Relaxed structures from a DFT study of B2H6 adsorbed on bare Ru(0001)

They can include metastable forms and reference structures, such as a clean host or a free molecule. Learned potentials proposed many of the starting structures, and made any amorphous part.

A slab (B2H6Ru64), relaxed in r2SCAN+rVV10 with the first 32 atoms held:
72
Lattice="10.788 0 0 -5.394 9.3427 0 0 0 27" pbc="T T F"
Ru 0 1.557 5
Ru 2.697 1.557 5
Ru 5.394 1.557 5
Ru 8.091 1.557 5
Ru -1.349 3.893 5
Ru 1.349 3.893 5
Ru 4.045 3.893 5
Ru 6.743 3.893 5
Ru -2.697 6.229 5
Ru 0 6.229 5
Ru 2.697 6.229 5
Ru 5.394 6.229 5
Ru -4.045 8.564 5
Ru -1.349 8.564 5
Ru 1.349 8.564 5
Ru 4.045 8.564 5
Ru 1.349 0.779 7.126
Ru 4.045 0.779 7.126
Ru 6.743 0.779 7.126
Ru 9.44 0.779 7.126
Ru 0 3.114 7.126
Ru 2.697 3.114 7.126
Ru 5.394 3.114 7.126
Ru 8.091 3.114 7.126
Ru -1.349 5.45 7.126
Ru 1.349 5.45 7.126
Ru 4.045 5.45 7.126
Ru 6.743 5.45 7.126
Ru -2.697 7.786 7.126
Ru 0 7.786 7.126
Ru 2.697 7.786 7.126
Ru 5.394 7.786 7.126
Ru -0.001 1.557 9.235
Ru 2.712 1.552 9.246
Ru -1.336 3.885 9.244
Ru 1.358 3.88 9.24
Ru -2.686 6.211 9.226
Ru -0.001 6.229 9.245
Ru 2.713 6.227 9.241
Ru 5.406 6.218 9.246
Ru -4.036 8.559 9.232
Ru -1.327 8.564 9.226
Ru 1.362 8.558 9.244
Ru 4.045 8.566 9.235
Ru 5.399 1.553 9.267
Ru 8.097 1.554 9.26
Ru 4.053 3.889 9.257
Ru 6.748 3.891 9.266
Ru 1.36 0.799 11.332
Ru 4.058 0.783 11.321
Ru 6.756 0.775 11.296
Ru 9.421 0.79 11.291
Ru -0.01 3.132 11.286
Ru 2.708 3.139 11.289
Ru 5.394 3.115 11.299
Ru 8.101 3.104 11.296
Ru -1.314 5.419 11.303
Ru 1.362 5.442 11.29
Ru 4.03 5.429 11.289
Ru 6.745 5.438 11.321
Ru 0.044 7.771 11.303
Ru 2.677 7.785 11.286
Ru 5.383 7.766 11.332
Ru -2.738 7.809 11.373
H -1.361 7.014 12.329
H 1.432 0.762 13.083
B -4.014 7.483 13.108
H 5.45 7.722 13.083
B -3.094 9.077 13.108
H 3.255 0.104 13.755
H 6.931 6.472 13.756
H -3.78 8.411 14.05

A slab (B2H6Ru64), relaxed in r2SCAN+rVV10 with the first 32 atoms held:
72
Lattice="10.788 0 0 -5.394 9.3427 0 0 0 27" pbc="T T F"
Ru 0 1.557 5
Ru 2.697 1.557 5
Ru 5.394 1.557 5
Ru 8.091 1.557 5
Ru -1.349 3.893 5
Ru 1.349 3.893 5
Ru 4.045 3.893 5
Ru 6.743 3.893 5
Ru -2.697 6.229 5
Ru 0 6.229 5
Ru 2.697 6.229 5
Ru 5.394 6.229 5
Ru -4.045 8.564 5
Ru -1.349 8.564 5
Ru 1.349 8.564 5
Ru 4.045 8.564 5
Ru 1.349 0.779 7.126
Ru 4.045 0.779 7.126
Ru 6.743 0.779 7.126
Ru 9.44 0.779 7.126
Ru 0 3.114 7.126
Ru 2.697 3.114 7.126
Ru 5.394 3.114 7.126
Ru 8.091 3.114 7.126
Ru -1.349 5.45 7.126
Ru 1.349 5.45 7.126
Ru 4.045 5.45 7.126
Ru 6.743 5.45 7.126
Ru -2.697 7.786 7.126
Ru 0 7.786 7.126
Ru 2.697 7.786 7.126
Ru 5.394 7.786 7.126
Ru 0.016 1.567 9.238
Ru 2.708 1.555 9.246
Ru 8.083 1.561 9.223
Ru -1.333 3.888 9.244
Ru 6.757 3.889 9.249
Ru -2.688 6.234 9.247
Ru 0.011 6.228 9.245
Ru 5.397 6.203 9.22
Ru -4.033 8.559 9.232
Ru 4.052 8.561 9.205
Ru 5.399 1.548 9.262
Ru 1.359 3.891 9.255
Ru 4.051 3.885 9.253
Ru 2.706 6.238 9.259
Ru -1.341 8.561 9.265
Ru 1.367 8.555 9.265
Ru 4.063 0.776 11.296
Ru 6.711 0.793 11.289
Ru 9.428 0.834 11.284
Ru 2.708 3.127 11.293
Ru 5.407 3.104 11.295
Ru 8.082 3.13 11.281
Ru 0.013 3.151 11.29
Ru -1.348 5.448 11.29
Ru 1.358 5.447 11.297
Ru 4.022 5.402 11.312
Ru 6.775 5.417 11.302
Ru -2.656 7.775 11.312
Ru 0.003 7.781 11.298
Ru 5.419 7.794 11.342
Ru 1.353 0.772 11.371
Ru 2.719 7.786 11.38
H 5.404 6.229 12.312
B 4.272 8.75 12.917
H 9.274 0.725 12.992
H 1.168 0.618 13.147
B -4.673 8.704 13.151
H 3.27 8.03 13.264
H -4.017 8.101 13.955
H 4.979 8.883 14.004

A slab (B2H6Ru64), relaxed in r2SCAN+rVV10 with the first 32 atoms held:
72
Lattice="10.788 0 0 -5.394 9.3427 0 0 0 27" pbc="T T F"
Ru 0 1.557 5
Ru 2.697 1.557 5
Ru 5.394 1.557 5
Ru 8.091 1.557 5
Ru -1.349 3.893 5
Ru 1.349 3.893 5
Ru 4.045 3.893 5
Ru 6.743 3.893 5
Ru -2.697 6.229 5
Ru 0 6.229 5
Ru 2.697 6.229 5
Ru 5.394 6.229 5
Ru -4.045 8.564 5
Ru -1.349 8.564 5
Ru 1.349 8.564 5
Ru 4.045 8.564 5
Ru 1.349 0.779 7.126
Ru 4.045 0.779 7.126
Ru 6.743 0.779 7.126
Ru 9.44 0.779 7.126
Ru 0 3.114 7.126
Ru 2.697 3.114 7.126
Ru 5.394 3.114 7.126
Ru 8.091 3.114 7.126
Ru -1.349 5.45 7.126
Ru 1.349 5.45 7.126
Ru 4.045 5.45 7.126
Ru 6.743 5.45 7.126
Ru -2.697 7.786 7.126
Ru 0 7.786 7.126
Ru 2.697 7.786 7.126
Ru 5.394 7.786 7.126
Ru -0.005 1.558 9.232
Ru 2.706 1.565 9.23
Ru 5.415 1.558 9.233
Ru 1.36 3.884 9.246
Ru 4.054 3.885 9.244
Ru -2.691 6.214 9.226
Ru 0.005 6.234 9.244
Ru 2.706 6.226 9.243
Ru 5.407 6.232 9.243
Ru -4.034 8.552 9.241
Ru -1.342 8.552 9.238
Ru 8.1 1.546 9.257
Ru -1.335 3.89 9.255
Ru 6.746 3.89 9.255
Ru 1.356 8.561 9.254
Ru 4.056 8.559 9.256
Ru 1.347 0.794 11.325
Ru 4.058 0.794 11.331
Ru 6.764 0.776 11.291
Ru 9.427 0.779 11.292
Ru -0.009 3.129 11.287
Ru 5.407 3.128 11.288
Ru 8.098 3.097 11.295
Ru 2.705 3.164 11.287
Ru -1.3 5.41 11.308
Ru 1.341 5.45 11.289
Ru 6.7 5.409 11.312
Ru 4.058 5.452 11.289
Ru 0.042 7.769 11.298
Ru 2.698 7.779 11.297
Ru 5.365 7.768 11.301
Ru -2.696 7.815 11.431
H -2.686 6.226 12.282
B 2.694 0.043 12.924
H 1.57 0.808 13.053
H 3.821 0.795 13.063
B -2.733 7.796 13.714
H -3.777 7.416 14.166
H -1.72 7.375 14.198
H -2.712 9.083 14.184

A slab (B2H6Ru64), relaxed in r2SCAN+rVV10 with the first 32 atoms held:
72
Lattice="10.788 0 0 -5.394 9.3427 0 0 0 27" pbc="T T F"
Ru 0 1.557 5
Ru 2.697 1.557 5
Ru 5.394 1.557 5
Ru 8.091 1.557 5
Ru -1.349 3.893 5
Ru 1.349 3.893 5
Ru 4.045 3.893 5
Ru 6.743 3.893 5
Ru -2.697 6.229 5
Ru 0 6.229 5
Ru 2.697 6.229 5
Ru 5.394 6.229 5
Ru -4.045 8.564 5
Ru -1.349 8.564 5
Ru 1.349 8.564 5
Ru 4.045 8.564 5
Ru 1.349 0.779 7.126
Ru 4.045 0.779 7.126
Ru 6.743 0.779 7.126
Ru 9.44 0.779 7.126
Ru 0 3.114 7.126
Ru 2.697 3.114 7.126
Ru 5.394 3.114 7.126
Ru 8.091 3.114 7.126
Ru -1.349 5.45 7.126
Ru 1.349 5.45 7.126
Ru 4.045 5.45 7.126
Ru 6.743 5.45 7.126
Ru -2.697 7.786 7.126
Ru 0 7.786 7.126
Ru 2.697 7.786 7.126
Ru 5.394 7.786 7.126
Ru 0.017 1.553 9.241
Ru 2.713 1.56 9.226
Ru 8.088 1.562 9.232
Ru 1.352 3.88 9.244
Ru 0.007 6.222 9.243
Ru 2.708 6.226 9.245
Ru 5.404 6.21 9.233
Ru -4.031 8.565 9.238
Ru -1.351 8.558 9.245
Ru 1.362 8.559 9.246
Ru 4.044 8.553 9.23
Ru 5.403 1.547 9.255
Ru -1.338 3.886 9.256
Ru 4.05 3.892 9.255
Ru 6.756 3.891 9.257
Ru -2.691 6.224 9.254
Ru 4.104 0.757 11.308
Ru 6.725 0.779 11.287
Ru 9.425 0.772 11.324
Ru 0.001 3.148 11.302
Ru 5.413 3.117 11.295
Ru 8.084 3.126 11.292
Ru 2.712 3.171 11.312
Ru 1.353 5.438 11.289
Ru 4.04 5.432 11.288
Ru 6.755 5.433 11.291
Ru -1.342 5.453 11.297
Ru -2.662 7.758 11.298
Ru -0.004 7.793 11.289
Ru 2.658 7.754 11.287
Ru 5.387 7.767 11.331
Ru 1.323 0.764 11.431
H 2.705 1.548 12.283
B 5.354 9.325 12.924
H 9.522 0.57 13.053
H 5.27 7.973 13.064
B 1.316 0.813 13.714
H 0.216 0.145 14.184
H 2.189 0.153 14.203
H 1.115 1.908 14.162

A slab (B2H6Ru64), relaxed in r2SCAN+rVV10 with the first 32 atoms held:
72
Lattice="10.788 0 0 -5.394 9.3427 0 0 0 27" pbc="T T F"
Ru 0 1.557 5
Ru 2.697 1.557 5
Ru 5.394 1.557 5
Ru 8.091 1.557 5
Ru -1.349 3.893 5
Ru 1.349 3.893 5
Ru 4.045 3.893 5
Ru 6.743 3.893 5
Ru -2.697 6.229 5
Ru 0 6.229 5
Ru 2.697 6.229 5
Ru 5.394 6.229 5
Ru -4.045 8.564 5
Ru -1.349 8.564 5
Ru 1.349 8.564 5
Ru 4.045 8.564 5
Ru 1.349 0.779 7.126
Ru 4.045 0.779 7.126
Ru 6.743 0.779 7.126
Ru 9.44 0.779 7.126
Ru 0 3.114 7.126
Ru 2.697 3.114 7.126
Ru 5.394 3.114 7.126
Ru 8.091 3.114 7.126
Ru -1.349 5.45 7.126
Ru 1.349 5.45 7.126
Ru 4.045 5.45 7.126
Ru 6.743 5.45 7.126
Ru -2.697 7.786 7.126
Ru 0 7.786 7.126
Ru 2.697 7.786 7.126
Ru 5.394 7.786 7.126
Ru 5.407 1.548 9.241
Ru 0.01 1.556 9.227
Ru 2.72 1.562 9.221
Ru 8.083 1.569 9.223
Ru -1.34 3.888 9.247
Ru -2.688 6.219 9.247
Ru 0.009 6.215 9.242
Ru -4.031 8.542 9.226
Ru 4.055 8.546 9.242
Ru -1.352 8.562 9.248
Ru 1.365 8.561 9.242
Ru 1.357 3.882 9.251
Ru 4.052 3.892 9.264
Ru 6.749 3.892 9.261
Ru 2.705 6.221 9.258
Ru 5.401 6.229 9.267
Ru 9.4 0.75 11.292
Ru 4.085 0.77 11.3
Ru 6.722 0.783 11.281
Ru 2.716 3.128 11.305
Ru 5.404 3.107 11.295
Ru 8.073 3.131 11.292
Ru 4.044 5.446 11.301
Ru 6.753 5.437 11.297
Ru -1.354 5.466 11.291
Ru 1.353 5.457 11.293
Ru -2.648 7.746 11.309
Ru 2.668 7.749 11.288
Ru 0.013 7.778 11.291
Ru 1.323 0.809 11.35
Ru 0.012 3.101 11.376
Ru 5.4 7.798 11.373
H 2.687 0.007 12.319
B -0.041 0.296 12.965
H 9.418 0.593 13.015
B 0.913 1.882 13.163
H 0.038 2.886 13.157
H 5.487 8.428 13.319
H 0.193 1.001 14.032
H 1.772 2.159 13.955

A slab (B2H6Ru64), relaxed in rev-vdW-DF2 with the first 32 atoms held:
72
Lattice="10.8452 0 0 -5.4226 9.3922 0 0 0 27.1431" pbc="T T F"
Ru 0 1.565 5.026
Ru 2.711 1.565 5.026
Ru 5.423 1.565 5.026
Ru 8.134 1.565 5.026
Ru -1.356 3.914 5.026
Ru 1.356 3.914 5.026
Ru 4.066 3.914 5.026
Ru 6.779 3.914 5.026
Ru -2.711 6.262 5.026
Ru 0 6.262 5.026
Ru 2.711 6.262 5.026
Ru 5.423 6.262 5.026
Ru -4.066 8.609 5.026
Ru -1.356 8.609 5.026
Ru 1.356 8.609 5.026
Ru 4.066 8.609 5.026
Ru 1.356 0.783 7.164
Ru 4.066 0.783 7.164
Ru 6.779 0.783 7.164
Ru 9.49 0.783 7.164
Ru 0 3.131 7.164
Ru 2.711 3.131 7.164
Ru 5.423 3.131 7.164
Ru 8.134 3.131 7.164
Ru -1.356 5.479 7.164
Ru 1.356 5.479 7.164
Ru 4.066 5.479 7.164
Ru 6.779 5.479 7.164
Ru -2.711 7.827 7.164
Ru 0 7.827 7.164
Ru 2.711 7.827 7.164
Ru 5.423 7.827 7.164
Ru 0.009 1.565 9.276
Ru 2.733 1.571 9.27
Ru 5.434 1.558 9.288
Ru 8.124 1.578 9.272
Ru -1.35 3.91 9.295
Ru 1.364 3.904 9.299
Ru 4.071 3.913 9.311
Ru 6.784 3.914 9.309
Ru 0.007 6.25 9.29
Ru -2.703 6.253 9.294
Ru 2.718 6.256 9.305
Ru 5.428 6.264 9.315
Ru -4.054 8.589 9.275
Ru -1.36 8.607 9.294
Ru 1.371 8.607 9.29
Ru 4.074 8.592 9.291
Ru 6.759 0.786 11.342
Ru 9.449 0.757 11.35
Ru 2.679 7.793 11.349
Ru 1.33 0.814 11.406
Ru 4.104 0.776 11.359
Ru 0.011 3.118 11.432
Ru 2.729 3.144 11.366
Ru 5.431 3.125 11.356
Ru 8.116 3.147 11.353
Ru -1.36 5.495 11.352
Ru 1.359 5.488 11.354
Ru 4.065 5.476 11.362
Ru 6.787 5.467 11.359
Ru -2.665 7.789 11.369
Ru 0.013 7.82 11.352
Ru 5.429 7.839 11.431
H 2.705 0.005 12.388
B -0.04 0.303 13.034
H 9.478 0.591 13.089
B 0.919 1.89 13.232
H 0.049 2.897 13.229
H 5.525 8.482 13.39
H 1.788 2.163 14.024
H 0.199 1.009 14.105

A slab (B2H6Ru64), relaxed in vdW-DF2 with the first 32 atoms held:
72
Lattice="11.1785 0 0 -5.5893 9.6809 0 0 0 27.9774" pbc="T T F"
Ru 0 1.613 5.181
Ru 2.795 1.613 5.181
Ru 5.589 1.613 5.181
Ru 8.384 1.613 5.181
Ru -1.398 4.034 5.181
Ru 1.398 4.034 5.181
Ru 4.191 4.034 5.181
Ru 6.987 4.034 5.181
Ru -2.795 6.455 5.181
Ru 0 6.455 5.181
Ru 2.795 6.455 5.181
Ru 5.589 6.455 5.181
Ru -4.191 8.874 5.181
Ru -1.398 8.874 5.181
Ru 1.398 8.874 5.181
Ru 4.191 8.874 5.181
Ru 1.398 0.807 7.384
Ru 4.191 0.807 7.384
Ru 6.987 0.807 7.384
Ru 9.782 0.807 7.384
Ru 0 3.227 7.384
Ru 2.795 3.227 7.384
Ru 5.589 3.227 7.384
Ru 8.384 3.227 7.384
Ru -1.398 5.647 7.384
Ru 1.398 5.647 7.384
Ru 4.191 5.647 7.384
Ru 6.987 5.647 7.384
Ru -2.795 8.068 7.384
Ru 0 8.068 7.384
Ru 2.795 8.068 7.384
Ru 5.589 8.068 7.384
Ru 0.016 1.605 9.584
Ru 2.806 1.608 9.563
Ru 5.601 1.609 9.577
Ru 8.382 1.613 9.576
Ru -1.397 4.037 9.576
Ru 1.409 4.03 9.576
Ru 4.198 4.031 9.591
Ru 6.993 4.03 9.589
Ru -2.785 6.446 9.578
Ru 0.005 6.445 9.57
Ru 2.799 6.452 9.585
Ru 5.595 6.452 9.591
Ru -4.181 8.868 9.563
Ru -1.401 8.877 9.579
Ru 1.408 8.875 9.57
Ru 4.202 8.867 9.577
Ru 4.23 0.798 11.714
Ru 6.953 0.804 11.694
Ru 9.768 0.779 11.74
Ru 2.821 3.242 11.699
Ru 5.6 3.227 11.701
Ru 8.363 3.24 11.695
Ru 0.018 3.254 11.739
Ru 4.191 5.648 11.699
Ru 6.993 5.638 11.7
Ru -1.411 5.678 11.694
Ru 1.406 5.674 11.689
Ru -2.768 8.039 11.714
Ru 2.777 8.047 11.69
Ru 5.59 8.037 11.699
Ru 0.013 8.06 11.697
Ru 1.318 0.853 11.866
H 2.784 0.008 12.737
H 9.899 0.702 13.561
H 0.154 3.187 13.558
B 0.003 0.569 13.686
B 0.909 2.14 13.682
H 1.864 2.437 14.334
H 5.814 9.275 14.338
H 0.141 1.54 14.578

A slab (B2H6Ru64), relaxed in RPBE with the first 32 atoms held:
72
Lattice="10.939 0 0 -5.4695 9.4735 0 0 0 27.378" pbc="T T F"
Ru 0 1.579 5.07
Ru 2.735 1.579 5.07
Ru 5.47 1.579 5.07
Ru 8.204 1.579 5.07
Ru -1.368 3.947 5.07
Ru 1.368 3.947 5.07
Ru 4.102 3.947 5.07
Ru 6.837 3.947 5.07
Ru -2.735 6.316 5.07
Ru 0 6.316 5.07
Ru 2.735 6.316 5.07
Ru 5.469 6.316 5.07
Ru -4.102 8.684 5.07
Ru -1.368 8.684 5.07
Ru 1.368 8.684 5.07
Ru 4.102 8.684 5.07
Ru 1.368 0.79 7.226
Ru 4.102 0.79 7.226
Ru 6.837 0.79 7.226
Ru 9.572 0.79 7.226
Ru 0 3.158 7.226
Ru 2.735 3.158 7.226
Ru 5.469 3.158 7.226
Ru 8.204 3.158 7.226
Ru -1.368 5.526 7.226
Ru 1.368 5.526 7.226
Ru 4.102 5.526 7.226
Ru 6.837 5.526 7.226
Ru -2.735 7.895 7.226
Ru 0 7.895 7.226
Ru 2.735 7.895 7.226
Ru 5.47 7.895 7.226
Ru 0.012 1.572 9.367
Ru 2.751 1.578 9.357
Ru 5.482 1.573 9.373
Ru 8.203 1.58 9.366
Ru -1.368 3.948 9.366
Ru 1.381 3.942 9.374
Ru 4.106 3.944 9.392
Ru 6.842 3.944 9.387
Ru -2.724 6.308 9.374
Ru 0.007 6.304 9.368
Ru 2.74 6.312 9.384
Ru 5.475 6.314 9.392
Ru -4.093 8.67 9.357
Ru -1.369 8.685 9.372
Ru 1.381 8.684 9.368
Ru 4.113 8.675 9.374
Ru 6.813 0.788 11.442
Ru 5.483 3.156 11.45
Ru 8.184 3.17 11.445
Ru -1.378 5.547 11.442
Ru 6.844 5.515 11.45
Ru 1.376 5.55 11.441
Ru 0.012 7.888 11.444
Ru 2.717 7.873 11.441
Ru 4.139 0.775 11.458
Ru 9.561 0.765 11.489
Ru 0.015 3.177 11.491
Ru 2.748 3.165 11.466
Ru 4.101 5.526 11.45
Ru -2.703 7.869 11.458
Ru 5.47 7.88 11.467
Ru 1.32 0.816 11.563
H 2.72 0.008 12.493
B 0.006 0.504 13.313
H 9.613 0.707 13.257
B 0.927 2.1 13.318
H 0.088 3.153 13.261
H 1.856 2.449 14.018
H 5.636 8.994 14.006
H 0.188 1.459 14.244

A slab (Ru64), relaxed in RPBE with the first 32 atoms held:
64
Lattice="10.939 0 0 -5.4695 9.4735 0 0 0 27.378" pbc="T T F"
Ru 0 1.579 5.07
Ru 2.735 1.579 5.07
Ru 5.47 1.579 5.07
Ru 8.204 1.579 5.07
Ru -1.368 3.947 5.07
Ru 1.368 3.947 5.07
Ru 4.102 3.947 5.07
Ru 6.837 3.947 5.07
Ru -2.735 6.316 5.07
Ru 0 6.316 5.07
Ru 2.735 6.316 5.07
Ru 5.469 6.316 5.07
Ru -4.102 8.684 5.07
Ru -1.368 8.684 5.07
Ru 1.368 8.684 5.07
Ru 4.102 8.684 5.07
Ru 1.368 0.79 7.226
Ru 4.102 0.79 7.226
Ru 6.837 0.79 7.226
Ru 9.572 0.79 7.226
Ru 0 3.158 7.226
Ru 2.735 3.158 7.226
Ru 5.469 3.158 7.226
Ru 8.204 3.158 7.226
Ru -1.368 5.526 7.226
Ru 1.368 5.526 7.226
Ru 4.102 5.526 7.226
Ru 6.837 5.526 7.226
Ru -2.735 7.895 7.226
Ru 0 7.895 7.226
Ru 2.735 7.895 7.226
Ru 5.47 7.895 7.226
Ru 0.006 1.575 9.375
Ru 2.741 1.576 9.375
Ru 5.475 1.575 9.375
Ru 8.21 1.576 9.375
Ru -1.361 3.944 9.375
Ru 1.374 3.944 9.375
Ru 4.108 3.944 9.375
Ru 6.843 3.944 9.375
Ru -2.729 6.312 9.375
Ru 0.006 6.312 9.375
Ru 2.741 6.312 9.375
Ru 5.476 6.312 9.375
Ru -4.096 8.681 9.375
Ru -1.361 8.681 9.375
Ru 1.373 8.681 9.375
Ru 4.108 8.681 9.375
Ru 1.37 0.788 11.451
Ru 4.104 0.788 11.451
Ru 6.839 0.788 11.451
Ru 9.574 0.788 11.451
Ru 0.002 3.157 11.451
Ru 2.737 3.157 11.451
Ru 5.472 3.157 11.451
Ru 8.207 3.157 11.451
Ru -1.365 5.525 11.451
Ru 1.369 5.525 11.451
Ru 4.105 5.525 11.451
Ru 6.839 5.525 11.451
Ru -2.732 7.894 11.451
Ru 0.003 7.894 11.451
Ru 2.737 7.893 11.451
Ru 5.472 7.893 11.451
